Relaxed structures from a DFT study of the midpoint of the slip by 1/2[1-11] on (110) in a random bcc W0.917Si0.083 alloy

They can include metastable forms and reference structures, such as a clean host or a free molecule. Learned potentials proposed many of the starting structures, and made any amorphous part.

The alloy (Si6W66), relaxed in r2SCAN with the slip held at 50% of its length:
72
Lattice="7.2731 -5.1428 0 1.8183 10.2857 0 -1.3637 0 13.5146" pbc="T T T"
W 5.904 -1.239 1.147
W 4.99 1.251 1.147
W 6.796 -3.862 1.243
W 3.109 -1.343 1.305
W 2.246 1.26 1.275
W 7.811 1.354 1.292
W 1.391 3.89 1.271
W 4.108 3.85 1.269
W 6.814 3.861 1.282
W 5.881 6.42 1.308
Si 2.223 9.045 1.339
W 3.212 6.517 1.367
W 5.018 -2.559 3.47
W 1.366 -0.015 3.483
W 4.098 -0.018 3.468
W 6.819 0.002 3.483
W 0.44 2.582 3.471
W 3.194 2.562 3.473
W 5.914 2.553 3.472
W 4.987 5.144 3.529
W 7.744 5.132 3.474
W 2.288 5.155 3.523
W 1.373 7.716 3.512
Si 4.153 7.731 3.555
W 6.824 -3.857 5.716
W 3.182 -1.286 5.72
W 5.913 -1.286 5.709
W 2.27 1.275 5.697
W 4.994 1.3 5.724
W 7.731 1.279 5.719
W 1.395 3.849 5.736
W 4.104 3.846 5.726
W 6.825 3.856 5.724
W 5.896 6.441 5.693
W 2.288 8.969 5.714
Si 3.143 6.362 5.822
W 4.997 -2.584 7.924
W 1.367 0.001 7.932
W 4.096 -0.004 7.928
W 6.822 0.001 7.936
Si 3.182 2.559 7.932
W 5.924 2.572 7.943
W 4.981 5.136 7.928
W 1.381 7.703 7.942
W 0.44 2.557 7.953
W 2.263 5.13 7.963
W 7.717 5.141 7.96
W 4.098 7.688 7.973
W 3.179 -1.282 10.145
W 4.983 1.3 10.125
W 1.376 3.854 10.144
W 5.888 -1.295 10.155
W -0.447 1.274 10.174
W 2.285 1.282 10.155
W 4.092 3.885 10.162
W 6.826 3.854 10.174
W 0.449 6.431 10.197
W 3.165 6.437 10.198
Si 5.925 6.422 10.152
W 2.259 8.992 10.197
Si 4.089 0.017 12.256
W 5.03 -2.558 12.38
W 2.345 -2.529 12.376
W 1.424 0.002 12.375
W 6.765 -0.003 12.351
W 5.829 2.527 12.359
W 0.452 2.577 12.38
W 3.161 2.569 12.353
W 2.24 5.176 12.439
W 4.991 5.168 12.414
W 7.711 5.087 12.455
W 1.377 7.746 12.525

The alloy (Si6W66), relaxed in r2SCAN with the slip held at 50% of its length:
72
Lattice="7.2731 -5.1428 0 1.8183 10.2857 0 0.4546 -1.2857 13.5113" pbc="T T T"
Si 1.829 -1.255 1.019
W 7.274 -1.254 1.057
W 4.535 -1.231 1.068
W 3.61 1.246 1.057
W 0.913 1.312 1.128
W 6.358 1.291 1.071
W 5.42 3.821 1.074
W 2.718 3.862 1.126
W 8.196 3.87 1.131
W 1.844 6.448 1.11
W 5.412 -3.864 1.174
W 4.559 6.472 1.219
W 3.173 -1.289 3.38
W 2.316 9.027 3.417
W 6.772 -3.874 3.495
W 5.905 -1.287 3.479
W 2.305 1.341 3.523
W 5.01 1.287 3.481
W 7.733 1.289 3.474
W 6.822 3.839 3.526
W 1.345 3.852 3.526
W 4.136 3.871 3.526
Si 5.91 6.437 3.542
W 3.239 6.35 3.58
W 4.975 -2.587 5.693
W 7.724 -2.579 5.731
W 1.369 -0.007 5.703
W 4.09 -0.001 5.7
W 6.8 0.005 5.743
W 5.925 2.564 5.726
W 8.653 2.558 5.713
W 2.268 5.129 5.744
W 7.721 5.138 5.701
W 4.106 7.716 5.715
W 3.216 2.558 5.767
Si 4.991 5.112 5.796
W 6.806 -3.872 7.932
W 3.19 -1.271 7.929
Si 4.999 1.272 7.941
W 6.805 3.836 7.932
W 3.202 6.417 7.931
W 2.261 9 7.946
W 5.909 -1.289 7.951
W 2.258 1.273 7.964
W 7.736 1.279 7.955
W 4.093 3.849 7.963
W 1.358 3.853 7.951
W 5.923 6.411 7.972
W 6.81 0.014 10.149
W 4.983 -2.568 10.156
W 7.694 -2.582 10.192
W 1.358 0.003 10.16
W 4.102 -0.006 10.183
W 3.197 2.563 10.153
W 5.927 2.591 10.18
W 8.645 2.57 10.156
W 2.275 5.138 10.176
W 4.998 5.14 10.176
Si 7.728 5.145 10.183
W 4.08 7.714 10.17
W 6.807 -3.858 12.404
W 3.152 -1.277 12.388
Si 5.915 -1.289 12.351
W 2.265 1.291 12.39
W 4.989 1.291 12.378
W 7.727 1.279 12.38
W 1.378 3.863 12.372
W 4.1 3.868 12.409
W 6.811 3.863 12.415
W 3.194 6.436 12.426
W 5.921 6.437 12.389
W 2.247 9.017 12.393

The alloy (Si6W66), relaxed in r2SCAN with the slip held at 50% of its length:
72
Lattice="7.2731 -5.1428 0 1.8183 10.2857 0 -0.4546 1.2857 13.5281" pbc="T T T"
Si 3.619 9.027 1.048
W 4.526 -1.278 1.091
W 7.254 -1.262 1.07
W 0.898 1.314 1.091
W 3.643 1.266 1.058
W 6.367 1.288 1.113
W 2.722 3.865 1.1
W 5.457 3.855 1.088
W 8.183 3.858 1.115
W 7.25 6.442 1.115
W 1.841 6.459 1.115
W 4.543 6.456 1.127
Si 5.502 7.767 3.216
W 6.331 -2.583 3.341
W 2.718 0.028 3.278
W 5.424 -0.046 3.313
W 1.817 2.564 3.3
W 4.538 2.559 3.342
W 7.263 2.577 3.342
W 3.649 5.103 3.293
W 6.342 5.152 3.334
W 1.847 10.234 3.285
W 0.924 5.152 3.359
W 2.856 7.764 3.401
W 4.916 -2.615 5.642
W 1.377 0.002 5.738
W 4.083 0.034 5.742
W 6.827 0.002 5.728
W 0.453 2.572 5.715
W 3.188 2.558 5.73
W 7.742 5.157 5.71
W 1.417 7.698 5.679
W 5.906 2.599 5.782
W 2.305 5.132 5.77
W 4.983 5.079 5.751
Si 4.097 7.673 5.861
W 5.895 -1.296 7.924
W 5.891 6.42 7.933
W 2.295 8.988 7.931
W 6.786 -3.844 7.96
W 3.195 -1.3 7.973
W 2.273 1.297 7.952
W 5.005 1.268 7.968
W 7.732 1.282 7.954
W 1.347 3.847 7.975
Si 4.095 3.834 7.985
W 6.845 3.844 7.969
W 3.182 6.419 7.974
Si 5.002 -2.553 10.179
W 1.351 0.001 10.179
W 4.079 0.001 10.167
W 6.785 -0.009 10.203
W 0.448 2.579 10.17
W 3.193 2.561 10.196
W 5.905 2.581 10.157
W 2.287 5.13 10.158
W 7.73 5.145 10.164
W 5.014 5.152 10.188
W 1.365 7.71 10.19
W 4.093 7.712 10.177
W 6.799 -3.851 12.41
W 3.186 -1.27 12.4
W 5.903 -1.276 12.403
W 2.265 1.297 12.388
Si 4.995 1.286 12.401
W 7.74 1.29 12.388
W 6.814 3.847 12.404
W 1.357 3.859 12.399
W 4.088 3.859 12.397
W 3.186 6.442 12.407
W 5.905 6.431 12.407
W 2.269 9.007 12.402

The alloy (Si6W66), relaxed in r2SCAN with the slip held at 50% of its length:
72
Lattice="7.2731 -5.1428 0 1.8183 10.2857 0 1.3637 0 13.5133" pbc="T T T"
W 4.535 -1.285 1.13
W 7.254 -1.257 1.086
W 0.907 1.3 1.104
W 3.639 1.265 1.091
W 6.365 1.301 1.117
W 2.722 3.867 1.119
W 5.451 3.867 1.107
W 8.173 3.863 1.114
W 7.263 6.443 1.129
W 1.832 6.451 1.107
W 4.555 6.454 1.12
Si 3.608 9.021 1.061
W 6.369 -2.571 3.334
W 2.729 -0.013 3.318
W 5.453 -0.005 3.337
W 1.817 2.581 3.309
W 7.27 2.568 3.339
W 9.129 5.123 3.287
W 2.74 7.703 3.31
Si 5.509 7.725 3.306
W 8.165 0.004 3.362
W 4.55 2.57 3.356
W 6.359 5.139 3.356
W 3.668 5.16 3.35
W 3.601 1.26 5.508
W 8.245 3.915 5.538
Si 4.512 6.342 5.527
W 1.823 6.444 5.545
W 7.242 6.421 5.505
W 3.709 8.942 5.487
W 4.554 -1.326 5.567
W 7.26 -1.279 5.585
W 0.88 1.295 5.563
W 5.444 3.835 5.648
W 2.721 3.863 5.568
W 6.394 1.323 5.654
W 4.065 7.684 7.841
W 1.351 -0.031 7.939
W 4.1 -0.001 7.939
W 7.718 5.143 7.942
W 5.013 5.152 7.903
W 5.086 -2.561 8.018
W 7.775 -2.602 7.977
W 6.801 0.035 7.99
W 3.173 2.555 7.976
W 8.612 2.552 7.955
W 2.222 5.11 7.987
Si 5.899 2.579 8.054
W 9.562 3.844 10.14
Si 6.83 -3.862 10.214
W 3.181 -1.29 10.162
W 5.907 -1.279 10.189
W 8.605 -1.286 10.227
W 2.278 1.283 10.171
W 5.005 1.287 10.2
W 7.709 1.299 10.183
W 4.1 3.851 10.153
W 6.818 3.875 10.17
W 3.185 6.429 10.167
W 5.893 6.431 10.167
W 7.724 -2.572 12.408
W 5.001 -2.549 12.405
W 1.356 0.002 12.394
W 4.085 0.003 12.396
Si 6.803 -0.005 12.422
W 3.179 2.576 12.402
W 5.899 2.585 12.407
W 8.628 2.568 12.401
W 2.282 5.149 12.392
W 7.729 5.148 12.392
W 5.007 5.159 12.404
W 4.087 7.716 12.384

The alloy (Si6W66), relaxed in r2SCAN with the slip held at 50% of its length:
72
Lattice="7.2731 -5.1428 0 1.8183 10.2857 0 -1.3637 0 13.5213" pbc="T T T"
W 5.439 -3.844 1.129
Si 1.779 -1.263 1.076
W 4.548 -1.282 1.107
W 7.262 -1.259 1.093
W 0.909 1.3 1.115
W 3.639 1.264 1.1
W 6.368 1.297 1.105
W 2.727 3.87 1.115
W 5.449 3.864 1.107
W 8.166 3.867 1.119
W 4.551 6.449 1.126
W 1.83 6.456 1.105
W 6.368 -2.577 3.334
Si 3.709 -2.537 3.285
W 0.017 -0.021 3.317
W 2.727 -0.023 3.325
W 5.443 -0.022 3.332
W 1.822 2.561 3.317
W 4.55 2.577 3.341
W 7.274 2.566 3.326
W 0.914 5.141 3.35
W 3.659 5.165 3.332
W 2.738 7.714 3.342
W 6.354 5.155 3.356
W 5.438 -3.851 5.542
W 7.274 -1.286 5.546
W 1.829 6.434 5.536
W 1.853 -1.323 5.551
W 4.538 -1.325 5.572
W 0.91 1.279 5.563
W 3.631 1.267 5.554
W 6.354 1.298 5.572
W 2.745 3.846 5.553
W 5.458 3.86 5.588
W 8.172 3.863 5.587
Si 4.545 6.399 5.658
Si 4.549 2.55 7.692
W 6.413 -2.563 7.773
W -0.012 -0.02 7.781
W 2.734 -0.003 7.795
W 5.462 0.018 7.781
W 1.819 2.53 7.779
W 7.266 2.583 7.812
W 3.599 5.085 7.768
W 0.911 5.153 7.751
W 2.743 7.718 7.769
W 3.628 -2.614 7.915
W 6.335 5.177 7.86
W 5.022 1.319 10.093
W 1.364 3.837 10.148
W 4.069 3.84 10.094
W 3.163 -1.313 10.184
W 5.839 -1.311 10.211
W -0.436 1.314 10.183
W 6.844 3.935 10.185
W 0.464 6.416 10.183
W 3.173 6.414 10.175
W 2.271 8.992 10.2
W 2.279 1.265 10.257
Si 5.928 6.446 10.273
W 4.997 -2.573 12.401
W 1.356 -0.005 12.424
Si 4.086 0.019 12.403
W 6.816 0.008 12.389
W 0.45 2.582 12.421
W 3.183 2.593 12.405
W 5.89 2.562 12.395
W 2.287 5.147 12.399
W 5.007 5.146 12.371
W 7.729 5.146 12.434
W 1.352 7.718 12.403
W 4.081 7.723 12.429

The alloy (Si6W66), relaxed in r2SCAN with the slip held at 50% of its length:
72
Lattice="7.2731 -5.1428 0 1.8183 10.2857 0 0.4546 -1.2857 13.5181" pbc="T T T"
W 5.437 -3.831 1.124
Si 1.79 -1.256 1.084
W 4.546 -1.296 1.087
W 7.257 -1.267 1.092
W 0.896 1.309 1.098
W 3.623 1.265 1.121
W 6.359 1.284 1.106
W 2.725 3.871 1.123
W 5.446 3.862 1.128
W 8.172 3.859 1.137
W 1.84 6.458 1.127
W 4.577 6.462 1.113
W 7.291 -5.157 3.311
W 6.374 -2.579 3.337
Si 3.709 -2.544 3.287
W 2.733 -0.021 3.332
W 5.444 -0.025 3.337
W 1.818 2.566 3.328
W 4.545 2.574 3.346
W 7.275 2.566 3.344
W 3.649 5.169 3.345
W 8.185 -0.001 3.357
W 6.35 5.153 3.363
W 2.749 7.712 3.354
W 5.448 -3.852 5.546
W 1.831 -1.305 5.557
W 4.538 -1.306 5.572
W 7.274 -1.288 5.566
W 0.917 1.289 5.575
W 3.629 1.267 5.552
W 6.352 1.29 5.583
W 5.46 3.848 5.568
W 2.752 3.854 5.588
W 8.188 3.858 5.569
W 1.83 6.43 5.559
Si 4.529 6.378 5.636
W 7.264 -5.145 7.787
W 3.648 -2.599 7.818
W 6.351 -2.575 7.807
W 2.742 -0.003 7.795
W 5.462 -0.021 7.799
W 8.173 0.002 7.799
Si 4.543 2.55 7.752
W 1.801 2.565 7.804
W 7.288 2.568 7.783
W 3.63 5.143 7.798
W 6.35 5.14 7.783
W 2.743 7.704 7.778
Si 5.435 -3.867 9.931
W 1.815 -1.302 10.013
W 0.88 1.281 10.011
W 3.663 1.269 10.008
W 6.361 1.356 9.969
W 2.727 3.835 9.978
W 5.453 3.872 10.004
W 8.194 3.872 10
W 1.801 6.429 10.045
W 4.563 6.423 10.024
W 4.574 -1.254 10.086
W 7.242 -1.33 10.095
W 6.773 -3.896 12.304
W 4.125 -3.777 12.355
W 3.191 -1.247 12.383
W 2.267 1.322 12.41
W 4.991 1.28 12.422
W 7.696 1.272 12.428
W 6.816 3.822 12.419
W 1.359 3.878 12.4
W 4.116 3.87 12.412
W 3.195 6.429 12.417
W 2.254 8.978 12.444
Si 5.905 -1.295 12.507

The alloy (Si6W66), relaxed in r2SCAN with the slip held at 50% of its length:
72
Lattice="7.2733 -5.143 0 1.8183 10.286 0 -1.3637 0 13.5277" pbc="T T T"
W 3.194 -1.281 1.245
W 4.986 1.293 1.229
W 4.097 3.893 1.162
W 3.167 6.421 1.194
W 6.83 -3.875 1.301
W 5.91 -1.271 1.322
W 2.242 1.264 1.303
W 7.734 1.312 1.262
W 1.318 3.826 1.295
W 6.828 3.871 1.277
W 5.962 6.449 1.305
Si 2.297 8.995 1.349
W 4.984 -2.575 3.528
W 1.37 -0.016 3.492
W 4.091 0.003 3.498
W 6.809 0.019 3.503
Si 0.445 2.569 3.539
W 3.185 2.584 3.481
W 5.895 2.59 3.459
W 2.264 5.131 3.471
W 7.748 5.143 3.493
W 4.967 5.156 3.502
W 1.375 7.707 3.497
W 4.076 7.713 3.454
W 6.811 -3.862 5.733
W 3.155 -1.312 5.726
W 5.918 -1.293 5.708
W 2.253 1.293 5.692
W 4.99 1.283 5.717
W 7.715 1.289 5.71
W 4.085 3.848 5.7
W 1.373 3.883 5.723
W 6.79 3.862 5.735
Si 3.152 6.449 5.675
W 5.893 6.41 5.706
W 2.266 9 5.726
W 1.366 -0.003 7.944
W 4.091 -0.009 7.922
W 6.823 -0.004 7.946
W 0.446 2.563 7.94
W 3.199 2.587 7.933
W 2.297 5.146 7.934
Si 5.008 5.063 7.875
W 1.384 7.7 7.92
W 4.978 -2.604 7.954
W 5.921 2.562 7.954
W 7.715 5.147 7.962
W 4.091 7.701 7.956
W 3.185 -1.302 10.161
W 5.906 -1.305 10.169
W -0.445 1.279 10.198
W 2.28 1.279 10.156
W 5.002 1.283 10.153
W 1.373 3.864 10.154
W 4.098 3.894 10.158
W 6.82 3.874 10.165
W 0.469 6.42 10.2
W 3.187 6.433 10.163
Si 5.957 6.459 10.247
W 2.255 9.003 10.19
Si 2.275 5.177 12.298
W 5.015 -2.585 12.435
W 1.42 0.038 12.382
W 4.124 -0.029 12.399
W 6.838 -0.006 12.402
W 5.859 2.547 12.353
W 0.474 2.591 12.402
W 3.179 2.625 12.354
W 4.999 5.155 12.396
W 4.088 7.689 12.368
W 7.695 5.113 12.497
W 1.383 7.747 12.47

The alloy (Si6W66), relaxed in r2SCAN with the slip held at 50% of its length:
72
Lattice="7.2733 -5.143 0 1.8183 10.286 0 0.4546 -1.2857 13.5196" pbc="T T T"
Si 1.794 -1.301 0.998
W 5.458 -3.888 1.097
W 4.508 -1.317 1.124
W 7.295 -1.291 1.106
W 6.364 1.291 1.09
W 8.18 3.838 1.123
W 2.754 3.922 1.075
W 5.433 3.88 1.056
W 1.857 6.448 1.058
W 4.536 6.448 1.099
W 0.95 1.317 1.206
W 3.617 1.265 1.188
W 3.126 -1.304 3.411
W 2.288 9.052 3.413
W 6.842 -3.833 3.51
W 5.902 -1.272 3.519
W 4.985 1.282 3.506
W 7.767 1.291 3.458
W 1.366 3.845 3.494
W 4.089 3.809 3.496
W 6.796 3.9 3.527
W 5.866 6.447 3.476
Si 2.28 1.302 3.603
W 3.175 6.361 3.562
W 4.963 -2.59 5.711
W 7.734 -2.582 5.731
W 1.358 -0.007 5.708
W 4.061 0.003 5.699
W 6.808 -0.005 5.721
W 3.186 2.586 5.732
W 5.918 2.561 5.721
W 8.616 2.579 5.726
W 2.259 5.135 5.728
W 7.717 5.121 5.709
Si 4.981 5.174 5.712
W 4.075 7.73 5.715
W 3.187 -1.287 7.945
W 5.906 -1.292 7.938
W 5.018 1.298 7.941
Si 6.828 3.782 7.909
W 4.112 3.86 7.942
W 3.204 6.417 7.91
W 6.796 -3.891 7.954
W 2.267 1.279 7.954
W 7.735 1.274 7.958
W 1.364 3.854 7.954
W 5.919 6.412 7.951
W 2.258 9 7.955
W 8.63 2.586 10.142
W 5.03 5.139 10.136
W 5.006 -2.579 10.172
W 7.72 -2.579 10.178
W 1.365 -0.002 10.185
W 4.092 -0.007 10.172
W 6.817 -0.001 10.166
W 3.19 2.571 10.163
W 5.904 2.587 10.195
W 2.295 5.132 10.194
W 4.091 7.716 10.173
Si 7.768 5.191 10.272
W 6.834 -3.852 12.436
W 3.182 -1.276 12.425
W 5.893 -1.281 12.412
W 2.29 1.294 12.402
W 4.993 1.28 12.4
W 7.73 1.292 12.389
W 1.359 3.868 12.389
Si 4.111 3.865 12.352
W 6.843 3.867 12.393
W 3.184 6.447 12.38
W 5.907 6.409 12.375
W 2.295 9.006 12.408

The alloy (Si6W66), relaxed in r2SCAN with the slip held at 50% of its length:
72
Lattice="7.2733 -5.143 0 1.8183 10.286 0 -0.4546 1.2857 13.5188" pbc="T T T"
W 4.535 -1.283 1.129
W 7.294 -1.293 1.119
W 0.903 1.292 1.107
W 3.616 1.288 1.087
W 6.368 1.288 1.094
W 2.729 3.867 1.091
W 5.447 3.873 1.062
W 8.189 3.852 1.128
W 1.859 6.436 1.084
W 4.545 6.437 1.132
W 7.256 6.439 1.137
Si 3.641 8.985 1.107
Si 1.804 2.583 3.214
W 2.713 0.048 3.299
W 5.453 0.015 3.306
W 4.529 2.56 3.308
W 7.287 2.552 3.294
W 0.91 5.145 3.342
W 3.624 5.09 3.298
W 1.833 10.271 3.317
W 6.363 -2.561 3.372
W 6.358 5.149 3.353
W 2.751 7.722 3.429
W 5.402 7.736 3.406
W 3.15 2.545 5.615
W 0.484 2.609 5.635
W 4.907 -2.657 5.741
W 4.059 -0.038 5.71
W 6.811 -0.018 5.741
W 5.885 2.587 5.706
W 5.021 5.139 5.742
W 1.371 7.722 5.719
W 1.35 -0.013 5.753
W 2.307 5.224 5.756
W 7.731 5.159 5.754
Si 4.053 7.733 5.793
W 6.808 -3.85 7.945
W 5.903 -1.322 7.943
W 2.275 1.291 7.926
W 4.984 1.279 7.932
W 1.367 3.848 7.943
W 4.1 3.86 7.933
W 3.214 6.435 7.947
W 2.293 8.986 7.932
W 3.185 -1.302 7.952
W 7.725 1.287 7.952
W 6.82 3.827 7.968
Si 5.919 6.368 7.993
W 7.716 5.163 10.13
W 1.358 0.001 10.18
W 4.097 -0.006 10.175
W 6.808 -0.012 10.172
W 0.457 2.568 10.174
W 3.182 2.559 10.172
W 5.912 2.569 10.171
W 2.273 5.138 10.161
W 4.99 5.156 10.2
W 1.388 7.702 10.203
W 4.13 7.711 10.154
Si 5.048 -2.506 10.291
W 6.823 -3.852 12.414
W 3.167 -1.298 12.416
W 5.914 -1.27 12.427
W 2.278 1.285 12.391
W 4.998 1.281 12.411
W 7.732 1.295 12.397
W 1.373 3.869 12.387
W 4.102 3.853 12.385
W 6.833 3.866 12.389
Si 3.197 6.439 12.388
W 5.93 6.439 12.403
W 2.277 9.009 12.39

The alloy (Si6W66), relaxed in r2SCAN with the slip held at 50% of its length:
72
Lattice="7.2733 -5.143 0 1.8183 10.286 0 1.3637 0 13.5116" pbc="T T T"
W 4.553 -1.284 1.114
W 7.29 -1.291 1.135
W 0.903 1.282 1.116
W 3.615 1.282 1.13
W 6.368 1.293 1.106
W 2.725 3.862 1.108
W 5.44 3.879 1.083
W 8.176 3.858 1.14
W 1.842 6.445 1.09
W 4.553 6.441 1.126
W 7.276 6.426 1.119
Si 3.641 8.991 1.096
W 2.727 -0.022 3.33
W 5.452 -0.006 3.325
W 8.168 0.016 3.34
Si 1.804 2.583 3.286
W 4.549 2.575 3.317
W 7.264 2.588 3.323
W 3.619 5.15 3.321
W 9.113 5.147 3.322
W 5.452 7.705 3.345
W 6.35 -2.582 3.361
W 6.353 5.155 3.375
W 2.723 7.715 3.364
W 7.274 -1.282 5.532
W 0.934 1.335 5.537
W 3.604 1.28 5.492
W 2.717 3.87 5.538
W 5.392 3.855 5.513
Si 4.535 6.416 5.467
W 4.52 -1.316 5.607
W 6.35 1.269 5.555
W 8.182 3.896 5.637
W 1.796 6.428 5.56
W 3.645 8.978 5.555
W 7.271 6.405 5.656
W 4.98 5.164 7.843
W 4.103 -0.002 7.941
W 5.918 2.58 7.938
W 4.086 7.683 7.855
W 7.741 -2.625 7.969
W 1.365 0.007 7.967
W 6.818 -0.019 7.957
W 3.189 2.565 7.951
W 8.628 2.605 7.972
W 2.244 5.112 7.966
Si 7.702 5.114 7.993
W 5.093 -2.621 8.069
W 9.549 3.87 10.137
Si 6.848 -3.83 10.243
W 3.188 -1.299 10.176
W 5.921 -1.273 10.203
W 8.637 -1.293 10.198
W 2.278 1.277 10.179
W 5.01 1.284 10.185
W 7.739 1.293 10.179
W 4.094 3.854 10.155
W 6.802 3.896 10.168
W 3.205 6.418 10.19
W 5.91 6.414 10.155
W 4.986 -2.582 12.41
W 7.733 -2.571 12.406
W 1.39 -0.001 12.421
W 4.098 0.005 12.395
W 6.818 0.005 12.424
W 3.199 2.588 12.396
W 5.917 2.574 12.397
W 8.641 2.591 12.395
Si 4.999 5.142 12.408
W 2.278 5.151 12.403
W 7.75 5.156 12.384
W 4.087 7.716 12.383

The alloy (Si6W66), relaxed in r2SCAN with the slip held at 50% of its length:
72
Lattice="7.2733 -5.143 0 1.8183 10.286 0 -1.3637 0 13.5308" pbc="T T T"
W 5.456 -3.857 1.11
Si 1.822 -1.289 1.108
W 4.556 -1.284 1.107
W 7.295 -1.289 1.134
W 0.905 1.28 1.113
W 3.613 1.282 1.134
W 6.362 1.29 1.106
W 2.734 3.866 1.097
W 5.441 3.87 1.086
W 8.178 3.859 1.127
W 1.836 6.445 1.089
W 4.548 6.438 1.113
W 3.617 -2.562 3.308
W 6.353 -2.577 3.343
W 0.025 0.004 3.314
W 2.73 -0.007 3.341
W 5.453 -0.002 3.332
Si 1.81 2.576 3.328
W 4.547 2.575 3.334
W 7.267 2.583 3.311
W 0.897 5.149 3.333
W 3.622 5.132 3.316
W 6.343 5.158 3.362
W 2.727 7.709 3.372
W 7.285 -1.294 5.536
W 3.612 1.291 5.53
W 2.72 3.87 5.549
W 5.441 3.864 5.55
W 1.786 6.429 5.546
Si 4.531 6.445 5.496
W 5.447 -3.865 5.556
W 1.824 -1.291 5.562
W 4.523 -1.318 5.582
W 0.91 1.284 5.567
W 6.351 1.281 5.564
W 8.154 3.868 5.579
W 3.634 5.144 7.732
Si 6.369 5.102 7.678
W 2.775 7.696 7.737
W 6.396 -2.561 7.755
W 0.003 -0.009 7.774
W 2.715 -0.008 7.807
W 5.428 -0.009 7.754
W 1.818 2.568 7.794
W 4.558 2.609 7.792
W 7.266 2.593 7.817
W 0.92 5.147 7.811
W 3.618 -2.709 7.858
W 6.825 3.935 10.081
W 3.204 -1.363 10.155
W 5.916 -1.295 10.188
W -0.4 1.327 10.201
W 2.276 1.273 10.214
W 5.006 1.292 10.171
W 1.36 3.867 10.197
W 4.038 3.865 10.242
W 0.479 6.446 10.245
W 3.174 6.406 10.164
W 2.26 8.999 10.178
Si 5.95 6.431 10.312
W 5.012 -2.568 12.419
W 1.379 -0.009 12.413
W 4.096 -0.006 12.43
W 6.81 0.007 12.421
W 0.467 2.586 12.431
W 3.194 2.565 12.416
W 5.914 2.589 12.408
Si 2.279 5.153 12.441
W 5.023 5.154 12.404
W 7.745 5.152 12.424
W 1.355 7.738 12.403
W 4.075 7.7 12.423

The alloy (Si6W66), relaxed in r2SCAN with the slip held at 50% of its length:
72
Lattice="7.2733 -5.143 0 1.8183 10.286 0 0.4546 -1.2857 13.5193" pbc="T T T"
W 5.454 -3.847 1.102
Si 1.822 -1.29 1.115
W 4.557 -1.29 1.096
W 7.289 -1.288 1.131
W 0.893 1.302 1.105
W 6.37 1.284 1.128
W 2.728 3.856 1.115
W 5.436 3.862 1.117
W 8.182 3.859 1.142
W 1.853 6.442 1.117
W 4.562 6.436 1.08
W 3.599 1.288 1.151
W 7.297 -5.135 3.31
W 3.612 -2.562 3.298
W 6.349 -2.58 3.348
W 2.724 -0.002 3.339
W 5.452 -0.007 3.343
W 8.177 0 3.344
W 7.272 2.58 3.329
W 3.622 5.137 3.334
Si 1.811 2.575 3.354
W 4.551 2.576 3.354
W 6.339 5.161 3.365
W 2.731 7.708 3.373
W 5.44 -3.874 5.549
W 7.29 -1.295 5.544
W 3.615 1.291 5.538
Si 4.513 6.438 5.516
W 1.808 -1.279 5.558
W 4.524 -1.308 5.565
W 0.894 1.286 5.572
W 6.359 1.279 5.572
W 2.738 3.879 5.578
W 5.449 3.857 5.573
W 8.155 3.862 5.584
W 1.8 6.427 5.56
W 2.755 7.689 7.746
W 7.253 -5.137 7.791
W 3.649 -2.592 7.768
W 6.349 -2.593 7.795
W 2.729 -0.002 7.779
W 5.46 -0.001 7.763
W 8.194 -0.011 7.816
W 1.829 2.565 7.797
W 4.562 2.585 7.799
W 7.272 2.57 7.809
W 3.645 5.13 7.801
Si 6.352 5.075 7.805
W 4.643 6.413 9.937
Si 5.5 -3.788 9.995
W 1.784 -1.298 9.996
W 4.54 -1.26 9.986
W 7.264 -1.291 10.013
W 3.629 1.229 9.99
W 0.88 1.287 10.008
W 6.356 1.278 10.041
W 8.187 3.876 9.989
W 1.833 6.439 10.043
W 5.446 3.83 10.111
W 2.754 3.896 10.091
W 6.795 -3.887 12.325
W 5.942 6.484 12.32
W 3.193 -1.267 12.388
W 2.277 1.308 12.411
W 4.987 1.277 12.432
W 6.79 3.82 12.425
W 1.4 3.868 12.422
W 3.214 6.448 12.389
W 2.292 8.965 12.436
W 5.912 -1.241 12.455
W 7.739 1.292 12.456
Si 4.081 3.852 12.503

The alloy (Si6W66), relaxed in r2SCAN with the slip held at 50% of its length:
72
Lattice="7.2733 -5.143 0 1.8183 10.286 0 -1.3637 0 13.5277" pbc="T T T"
W 3.188 -1.25 1.162
W 2.258 1.278 1.194
W 4.103 3.862 1.245
W 5.895 6.436 1.229
W 6.825 -3.831 1.262
W 5.918 -1.272 1.277
W 5.052 1.306 1.305
W 7.739 1.268 1.301
Si 1.387 3.852 1.349
W 6.819 3.872 1.322
W 3.151 6.407 1.303
W 2.227 8.969 1.295
W 4.986 -2.553 3.459
W 1.355 -0.012 3.471
W 4.058 0.013 3.502
W 6.839 0 3.493
W 0.466 2.564 3.497
W 3.167 2.57 3.454
W 5.893 2.568 3.528
W 2.279 5.127 3.492
W 5 5.146 3.498
W 7.718 5.162 3.503
Si 1.355 7.712 3.539
W 4.094 7.727 3.481
W 6.806 -3.854 5.71
W 3.176 -1.295 5.7
W 5.881 -1.281 5.735
Si 2.243 1.306 5.675
W 4.984 1.267 5.706
W 7.72 1.281 5.733
W 4.064 3.831 5.726
W 1.357 3.857 5.726
W 6.827 3.85 5.708
W 3.162 6.436 5.692
W 5.899 6.426 5.717
W 2.282 9.026 5.723
Si 4.099 -0.08 7.875
W 1.388 0.003 7.934
W 0.475 2.557 7.92
W 2.275 5.14 7.944
W 5 5.134 7.922
W 7.732 5.139 7.946
W 1.355 7.706 7.94
W 4.108 7.73 7.933
W 5.012 -2.581 7.954
W 6.806 0.004 7.962
W 5.887 2.539 7.954
W 3.182 2.558 7.956
W 5.911 -1.269 10.165
W 3.189 -1.249 10.158
W -0.44 1.277 10.2
W 2.278 1.29 10.163
Si 5.048 1.316 10.247
W 4.094 3.841 10.161
W 6.815 3.838 10.169
W 1.346 3.86 10.19
W 0.465 6.422 10.198
W 3.19 6.422 10.156
W 5.911 6.426 10.153
W 2.282 9.007 10.154
Si 1.366 0.034 12.298
W 4.95 -2.596 12.353
W 4.09 0.012 12.396
W 3.179 2.546 12.368
W 5.924 2.558 12.435
W 5.033 5.114 12.399
W 7.747 5.136 12.402
W 2.33 5.181 12.382
W 1.383 7.734 12.402
W 4.089 7.768 12.354
W 6.786 -0.03 12.497
W 0.474 2.604 12.47
